Relaxed structures from a DFT study of Al(N(CH3)2)Cl adsorbed on Al-terminated γ-TiAl(110)

They can include metastable forms and reference structures, such as a clean host or a free molecule. Learned potentials proposed many of the starting structures, and made any amorphous part.

A slab (Al49C2ClH6NTi36), relaxed in rev-vdW-DF2 with the first 48 atoms held:
95
Lattice="12.1905 0 0 -4.0635 11.2331 0 0 0 27.5" pbc="T T F"
Al 0 1.404 6
Al 4.064 1.404 6
Al 8.127 1.404 6
Al 0 4.212 6
Al 4.064 4.212 6
Al 8.127 4.212 6
Al 0 7.021 6
Al 4.064 7.021 6
Al 8.127 7.021 6
Al 0 9.829 6
Al 4.064 9.829 6
Al 8.127 9.829 6
Ti 2.032 0 7.404
Ti 6.095 0 7.404
Ti 10.159 0 7.404
Ti 2.032 2.808 7.404
Ti 6.095 2.808 7.404
Ti 10.159 2.808 7.404
Ti -2.032 5.617 7.404
Ti 2.032 5.617 7.404
Ti 6.095 5.617 7.404
Ti -2.032 8.425 7.404
Ti 2.032 8.425 7.404
Ti 6.095 8.425 7.404
Al 0 1.404 8.808
Al 4.064 1.404 8.808
Al 8.127 1.404 8.808
Al 0 4.212 8.808
Al 4.064 4.212 8.808
Al 8.127 4.212 8.808
Al 0 7.021 8.808
Al 4.064 7.021 8.808
Al 8.127 7.021 8.808
Al 0 9.829 8.808
Al 4.064 9.829 8.808
Al 8.127 9.829 8.808
Ti 2.032 0 10.212
Ti 6.095 0 10.212
Ti 10.159 0 10.212
Ti 2.032 2.808 10.212
Ti 6.095 2.808 10.212
Ti 10.159 2.808 10.212
Ti -2.032 5.617 10.212
Ti 2.032 5.617 10.212
Ti 6.095 5.617 10.212
Ti -2.032 8.425 10.212
Ti 2.032 8.425 10.212
Ti 6.095 8.425 10.212
Al 0.003 1.415 11.631
Al 4.058 1.399 11.635
Al 8.128 1.398 11.634
Al 0.004 4.224 11.64
Al 4.065 4.212 11.631
Al 8.125 4.207 11.633
Al 0.007 7.023 11.647
Al 8.122 7.009 11.63
Al -0.006 9.822 11.635
Al 4.061 9.829 11.63
Al 8.127 9.832 11.624
Al 4.068 7.025 11.653
Ti 2.015 0.002 13.04
Ti 10.19 0.004 13.041
Ti 2.03 2.826 13.044
Ti 6.102 2.782 13.035
Ti 10.158 2.81 13.043
Ti -2.079 8.418 13.038
Ti 6.129 8.417 13.035
Ti 2.005 11.218 13.048
Ti 2.058 5.637 13.073
Ti 6.09 5.607 13.058
Ti 10.143 5.619 13.059
Ti 2.048 8.431 13.08
Al 4.089 4.179 14.338
Al 4.128 9.854 14.311
Al 0.004 1.418 14.361
Al 4.047 1.393 14.363
Al 8.137 1.389 14.357
Al -0.005 4.225 14.366
Al 8.118 4.197 14.364
Al -0.056 7.03 14.37
Al 8.106 7.009 14.38
Al -0.078 9.83 14.363
Al 8.128 9.831 14.367
Al 4.198 6.978 14.557
Al 2.139 8.374 15.702
N 3.571 7.255 16.46
H 2.331 5.529 16.571
H 4.927 8.861 16.82
C 3.075 6.062 17.181
C 4.535 7.965 17.329
H 3.904 5.366 17.403
Cl 1.144 9.237 17.435
H 5.394 7.312 17.565
H 2.606 6.36 18.135
H 4.054 8.278 18.27

A slab (Al49C2ClH6NTi36), relaxed in rev-vdW-DF2 with the first 48 atoms held:
95
Lattice="12.1905 0 0 -4.0635 11.2331 0 0 0 27.5" pbc="T T F"
Al 0 1.404 6
Al 4.064 1.404 6
Al 8.127 1.404 6
Al 0 4.212 6
Al 4.064 4.212 6
Al 8.127 4.212 6
Al 0 7.021 6
Al 4.064 7.021 6
Al 8.127 7.021 6
Al 0 9.829 6
Al 4.064 9.829 6
Al 8.127 9.829 6
Ti 2.032 0 7.404
Ti 6.095 0 7.404
Ti 10.159 0 7.404
Ti 2.032 2.808 7.404
Ti 6.095 2.808 7.404
Ti 10.159 2.808 7.404
Ti -2.032 5.617 7.404
Ti 2.032 5.617 7.404
Ti 6.095 5.617 7.404
Ti -2.032 8.425 7.404
Ti 2.032 8.425 7.404
Ti 6.095 8.425 7.404
Al 0 1.404 8.808
Al 4.064 1.404 8.808
Al 8.127 1.404 8.808
Al 0 4.212 8.808
Al 4.064 4.212 8.808
Al 8.127 4.212 8.808
Al 0 7.021 8.808
Al 4.064 7.021 8.808
Al 8.127 7.021 8.808
Al 0 9.829 8.808
Al 4.064 9.829 8.808
Al 8.127 9.829 8.808
Ti 2.032 0 10.212
Ti 6.095 0 10.212
Ti 10.159 0 10.212
Ti 2.032 2.808 10.212
Ti 6.095 2.808 10.212
Ti 10.159 2.808 10.212
Ti -2.032 5.617 10.212
Ti 2.032 5.617 10.212
Ti 6.095 5.617 10.212
Ti -2.032 8.425 10.212
Ti 2.032 8.425 10.212
Ti 6.095 8.425 10.212
Al 0.006 1.412 11.636
Al 4.064 1.401 11.623
Al 8.129 1.404 11.629
Al -0.008 4.209 11.648
Al 4.069 4.225 11.63
Al -0.004 7.008 11.64
Al 4.065 7.026 11.633
Al 8.126 7.022 11.631
Al -0.003 9.819 11.631
Al 4.062 9.835 11.634
Al 8.132 9.835 11.635
Al 8.123 4.209 11.652
Ti 2.05 0 13.041
Ti 10.184 0.015 13.049
Ti 2.082 2.816 13.04
Ti 6.064 2.817 13.033
Ti -2.029 8.409 13.044
Ti 2.031 8.422 13.043
Ti 6.089 8.452 13.035
Ti 2.001 11.229 13.04
Ti 10.138 2.802 13.081
Ti 2.047 5.613 13.061
Ti 6.103 5.628 13.057
Ti 10.132 5.597 13.072
Al 8.061 1.377 14.311
Al 8.102 7.056 14.337
Al 0.076 1.403 14.363
Al 4.066 1.403 14.367
Al 0.053 4.202 14.37
Al 4.087 4.225 14.379
Al 0.005 7.008 14.366
Al 4.073 7.037 14.363
Al -0.003 9.815 14.361
Al 4.052 9.843 14.356
Al 8.144 9.841 14.363
Al 7.992 4.257 14.558
Al 10.051 2.854 15.704
N 8.621 3.98 16.46
H 9.867 5.701 16.557
H 7.256 2.383 16.825
C 9.124 5.173 17.174
C 7.656 3.276 17.333
Cl 11.051 1.999 17.436
H 8.298 5.875 17.395
H 6.803 3.935 17.574
H 9.595 4.878 18.127
H 8.142 2.959 18.271

A slab (Al49C2ClH6NTi36), relaxed in rev-vdW-DF2 with the first 48 atoms held:
95
Lattice="12.1905 0 0 -4.0635 11.2331 0 0 0 27.5" pbc="T T F"
Al 0 1.404 6
Al 4.064 1.404 6
Al 8.127 1.404 6
Al 0 4.212 6
Al 4.064 4.212 6
Al 8.127 4.212 6
Al 0 7.021 6
Al 4.064 7.021 6
Al 8.127 7.021 6
Al 0 9.829 6
Al 4.064 9.829 6
Al 8.127 9.829 6
Ti 2.032 0 7.404
Ti 6.095 0 7.404
Ti 10.159 0 7.404
Ti 2.032 2.808 7.404
Ti 6.095 2.808 7.404
Ti 10.159 2.808 7.404
Ti -2.032 5.617 7.404
Ti 2.032 5.617 7.404
Ti 6.095 5.617 7.404
Ti -2.032 8.425 7.404
Ti 2.032 8.425 7.404
Ti 6.095 8.425 7.404
Al 0 1.404 8.808
Al 4.064 1.404 8.808
Al 8.127 1.404 8.808
Al 0 4.212 8.808
Al 4.064 4.212 8.808
Al 8.127 4.212 8.808
Al 0 7.021 8.808
Al 4.064 7.021 8.808
Al 8.127 7.021 8.808
Al 0 9.829 8.808
Al 4.064 9.829 8.808
Al 8.127 9.829 8.808
Ti 2.032 0 10.212
Ti 6.095 0 10.212
Ti 10.159 0 10.212
Ti 2.032 2.808 10.212
Ti 6.095 2.808 10.212
Ti 10.159 2.808 10.212
Ti -2.032 5.617 10.212
Ti 2.032 5.617 10.212
Ti 6.095 5.617 10.212
Ti -2.032 8.425 10.212
Ti 2.032 8.425 10.212
Ti 6.095 8.425 10.212
Al 0.008 1.407 11.647
Al 8.121 1.392 11.63
Al -0.006 4.205 11.636
Al 4.061 4.213 11.63
Al 8.127 4.215 11.623
Al -0.005 7.015 11.635
Al 4.065 7.015 11.634
Al 8.13 7.031 11.631
Al 0.001 9.828 11.631
Al 4.062 9.823 11.633
Al 8.131 9.841 11.64
Al 4.068 1.408 11.653
Ti 6.127 2.8 13.035
Ti 10.111 2.801 13.039
Ti 2.005 5.601 13.049
Ti 6.127 5.621 13.04
Ti 10.141 5.617 13.04
Ti -2.034 8.441 13.043
Ti 2.038 8.398 13.035
Ti 6.095 8.427 13.043
Ti 2.059 0.02 13.071
Ti 10.143 0.003 13.06
Ti 2.05 2.814 13.081
Ti 2.024 11.223 13.057
Al 4.128 4.238 14.311
Al 0.025 9.795 14.338
Al -0.053 1.413 14.369
Al 8.104 1.392 14.379
Al -0.077 4.214 14.363
Al 8.126 4.214 14.367
Al -0.017 7.009 14.363
Al 4.074 7.006 14.356
Al 8.131 7.035 14.361
Al 4.055 9.813 14.364
Al 8.122 9.841 14.366
Al 4.198 1.362 14.559
Al 2.137 2.76 15.703
N 3.567 1.637 16.461
H -1.739 11.146 16.561
H 4.922 3.242 16.827
C 3.065 0.445 17.178
C 4.529 2.346 17.334
Cl 1.141 3.613 17.44
H -0.17 10.981 17.402
H 5.385 1.69 17.573
H 2.591 0.741 18.129
H 4.043 2.66 18.273
